Relaxed point defects in Ca3Ag2Pd15 (Cmmm)

Each is one defect in a periodic cell, named by the atoms that it adds and removes. Nearby atoms may have rearranged, and its site needn't be the most stable one. Unless it was free, the lattice is the bulk crystal's, which may come from another functional.

One interstitial B atom (Ag4BCa6Pd30), relaxed in r2SCAN with the lattice free:
41
Lattice="0 -5.7129 0 0 -5.7129 -8.0497 14.434 14.2822 20.1243" pbc="T T T"
Pd 0.024 -8.572 -4.04
Pd 1.479 -7.15 -2.04
Pd 1.479 -4.281 -2.04
Pd 3.029 -5.716 -0.118
Ca 2.976 -2.859 -0.067
Pd 0.024 -2.859 -0.04
Pd 1.446 -4.253 1.985
Pd 4.507 -4.287 1.985
Pd 1.446 -1.465 1.985
Pd 4.507 -1.431 1.985
B 2.97 -0.003 1.985
Pd 5.9 -2.859 3.999
Ag 5.893 -0.003 4.002
Ca 2.976 2.854 4.037
Pd 3.029 -0.003 4.088
Pd 4.506 -1.407 6.01
Pd 7.284 -1.428 6.01
Pd 4.506 1.401 6.01
Pd 7.284 1.423 6.01
Pd 10.05 1.464 6.01
Pd 10.05 4.244 6.01
Ag 5.893 -0.003 8.017
Pd 8.661 -0.003 8.022
Pd 5.9 2.854 8.021
Ag 8.661 2.854 8.027
Pd 11.461 2.854 8.015
Pd 7.288 1.417 10.035
Pd 12.969 1.424 10.035
Pd 10.065 1.465 10.035
Pd 10.065 4.242 10.035
Pd 7.288 4.29 10.035
Pd 12.969 4.283 10.035
Ag 8.661 2.854 12.042
Pd 8.661 5.71 12.047
Pd 11.461 2.854 12.054
Ca 11.54 5.71 12.053
Pd 12.984 4.275 14.059
Pd 12.984 7.145 14.059
Ca 11.54 5.71 16.065
Ca 14.429 8.567 16.096
Ca 14.429 8.567 20.072
